Relaxed structures: I4/mcm W2B(211) on R32 Ni3Se2(10-11)

2 cells of W2B(211) on 4 of Ni3Se2(10-11), with [11-3] along [1-10-1]; the film is strained by +3.0% and +2.6% in the plane and −1.4% along its normal. The learned potential PET-MAD placed the film on the substrate, for up to three pairs of terminations. DFT then relaxed up to 6 Å on each side of the interface, with the rest of the substrate held and the rest of the film rigid, and the same atoms of each slab alone.

The interface (24 B, 36 Ni, 24 Se and 48 W atoms), relaxed in r2SCAN+rVV10:
132
Lattice="-8.3799 0 0 -4.0933 -8.3793 0 0 0 38.4" pbc="T T F"
Se -11.52 -7.515 7.246
Se -7.33 -7.515 7.246
Se -7.379 -3.325 7.246
Se -3.189 -3.325 7.246
Ni -8.276 -5.442 7.556
Ni -4.086 -5.442 7.556
Ni -8.324 -1.252 7.556
Ni -4.134 -1.252 7.556
Ni -9.42 -7.485 8.392
Ni -5.23 -7.485 8.392
Ni -9.469 -3.296 8.392
Ni -5.279 -3.296 8.392
Se -9.49 -5.377 9.511
Se -5.3 -5.377 9.511
Ni -7.356 -4.219 9.486
Ni -3.166 -4.219 9.486
Se -5.348 -1.188 9.511
Se -1.158 -1.188 9.511
Ni -7.404 -0.029 9.486
Ni -3.215 -0.029 9.486
Se -11.458 -7.343 11.536
Se -7.268 -7.343 11.536
Se -7.316 -3.153 11.536
Se -3.126 -3.153 11.536
Ni -8.376 -5.279 11.564
Ni -4.186 -5.279 11.564
Ni -8.424 -1.089 11.564
Ni -4.234 -1.089 11.564
Ni -9.38 -7.391 12.606
Ni -5.19 -7.391 12.606
Ni -9.429 -3.202 12.606
Ni -5.239 -3.202 12.606
Ni -7.323 -4.194 13.634
Se -5.314 -1.133 13.646
Ni -7.4 -0.054 13.605
Ni -3.163 -0.043 13.586
Se -9.453 -5.287 13.666
Se -5.241 -5.28 13.702
Ni -3.155 -4.195 13.713
Se -1.085 -1.155 13.722
Se -7.182 -7.357 15.634
Se -11.534 -7.312 15.634
Ni -4.109 -1.071 15.608
Ni -8.264 -5.271 15.672
Ni -8.253 -1.124 15.793
Ni -4.222 -5.2 15.861
Se -7.215 -3.254 15.854
Se -3.093 -3.145 15.932
Ni -9.358 -7.348 16.424
Ni -5.164 -7.546 16.753
Ni -9.245 -3.068 16.981
Se -5.497 -1.144 17.369
Se -9.626 -5.342 17.543
Ni -5.278 -3.391 17.911
Se -5.307 -5.655 18.002
Ni -11.399 -8.299 18.062
Ni -7.513 -4.584 18.111
Se -1.3 -1.031 18.075
Ni -2.647 -3.662 18.512
Ni -8.668 -7.866 18.69
B -10.56 -7.481 19.692
B -4.263 -3.283 19.663
W -8.675 -2.798 19.708
W -6.529 -6.967 19.818
W -5.812 -1.488 19.924
W -3.677 -5.666 19.983
W -9.25 -5.536 20.052
W -3.021 -1.335 20.081
W -6.389 -4.199 20.352
W -0.153 -0.103 20.374
B -2.425 -3.65 20.507
B -8.685 -7.808 20.613
B -6.167 -8.23 21.734
B -8.312 -4.017 21.697
W -10.577 -7.575 21.913
W -4.308 -3.388 21.906
W -7.712 -6.279 22.139
W -1.497 -2.117 22.124
W -4.943 -6.213 22.202
W -7.108 -2.018 22.208
W -10.512 -4.926 22.516
W -4.303 -0.745 22.504
B -6.495 -4.29 22.664
B -0.271 -0.109 22.677
B -4.076 -4.683 23.871
B -6.226 -0.496 23.874
W -6.321 -8.251 24.03
W -8.449 -4.047 24.03
W -3.46 -6.926 24.32
W -5.606 -2.736 24.317
W -9.088 -6.889 24.401
W -2.848 -2.695 24.402
W -6.241 -5.584 24.678
W -8.385 -1.394 24.678
B -10.614 -4.953 24.836
B -4.378 -0.763 24.836
B -8.179 -5.327 26.034
B -1.943 -1.137 26.034
W -4.171 -4.693 26.194
W -6.314 -0.504 26.194
W -7.563 -7.604 26.482
W -4.816 -7.51 26.544
W -9.706 -3.415 26.482
W -6.959 -3.32 26.544
W -10.341 -6.236 26.829
W -4.105 -2.046 26.829
B -6.376 -5.582 26.973
B -8.52 -1.392 26.973
B -3.863 -5.961 28.229
B -6.006 -1.771 28.229
W -8.285 -5.366 28.426
W -2.049 -1.176 28.426
W -11.716 -8.277 28.681
W -5.479 -4.088 28.681
W -8.883 -8.123 28.769
W -2.647 -3.933 28.769
W -6.049 -6.891 28.924
W -8.193 -2.701 28.924
B -10.504 -6.235 29.106
B -4.267 -2.045 29.106
W -4.016 -6 30.539
W -6.16 -1.811 30.539
B -7.819 -6.656 30.649
B -1.583 -2.466 30.649
W -9.457 -4.761 30.721
W -3.221 -0.572 30.721
W -6.684 -4.632 30.849
W -0.448 -0.442 30.849
W -10.085 -7.5 30.957
W -3.848 -3.31 30.957
B -6.056 -6.973 31.189
B -8.2 -2.783 31.189

The strained slab of I4/mcm W2B(211) alone (24 B and 48 W atoms), relaxed in r2SCAN+rVV10:
72
Lattice="-8.3799 0 0 -4.0933 -8.3793 0 0 0 25.6" pbc="T T F"
B -10.606 -7.539 7.042
B -4.369 -3.349 7.042
W -6.58 -6.997 7.294
W -8.723 -2.808 7.294
W -3.745 -5.685 7.389
W -5.888 -1.495 7.389
B -8.838 -7.842 7.461
W -9.337 -5.566 7.51
B -2.601 -3.652 7.463
W -3.101 -1.376 7.51
W -6.403 -4.302 7.695
W -0.167 -0.112 7.695
B -6.171 -8.245 9.116
B -8.314 -4.056 9.116
W -10.573 -7.607 9.311
W -4.337 -3.417 9.311
W -7.748 -6.358 9.473
W -1.512 -2.168 9.472
W -4.935 -6.227 9.578
W -7.078 -2.037 9.578
W -10.513 -4.935 9.821
W -4.276 -0.746 9.821
B -6.505 -4.337 10.017
B -0.269 -0.147 10.017
B -4.058 -4.706 11.247
B -6.202 -0.516 11.247
W -6.315 -8.273 11.41
W -8.458 -4.083 11.41
W -3.464 -6.954 11.683
W -5.607 -2.765 11.683
W -9.094 -6.899 11.785
W -2.857 -2.71 11.785
W -6.235 -5.604 12.044
W -8.378 -1.414 12.044
B -10.608 -4.973 12.202
B -4.371 -0.783 12.202
B -8.173 -5.347 13.401
B -1.936 -1.157 13.401
W -4.165 -4.713 13.56
W -6.308 -0.523 13.56
W -7.556 -7.624 13.848
W -9.7 -3.435 13.848
W -4.809 -7.53 13.91
W -6.953 -3.34 13.91
W -10.335 -6.256 14.196
W -4.098 -2.066 14.196
B -6.37 -5.602 14.339
B -8.513 -1.412 14.339
B -3.856 -5.981 15.595
B -6 -1.791 15.595
W -8.279 -5.386 15.793
W -2.042 -1.196 15.793
W -11.709 -8.297 16.047
W -5.473 -4.107 16.047
W -8.877 -8.143 16.135
W -2.64 -3.953 16.135
W -6.043 -6.911 16.29
W -8.186 -2.721 16.29
B -10.498 -6.254 16.472
B -4.261 -2.065 16.472
W -4.01 -6.02 17.905
W -6.153 -1.831 17.905
B -7.813 -6.676 18.015
B -1.576 -2.486 18.015
W -9.451 -4.781 18.087
W -3.214 -0.592 18.087
W -6.678 -4.652 18.215
W -0.441 -0.462 18.215
W -10.078 -7.52 18.323
W -3.842 -3.33 18.323
B -6.05 -6.993 18.555
B -8.193 -2.803 18.555
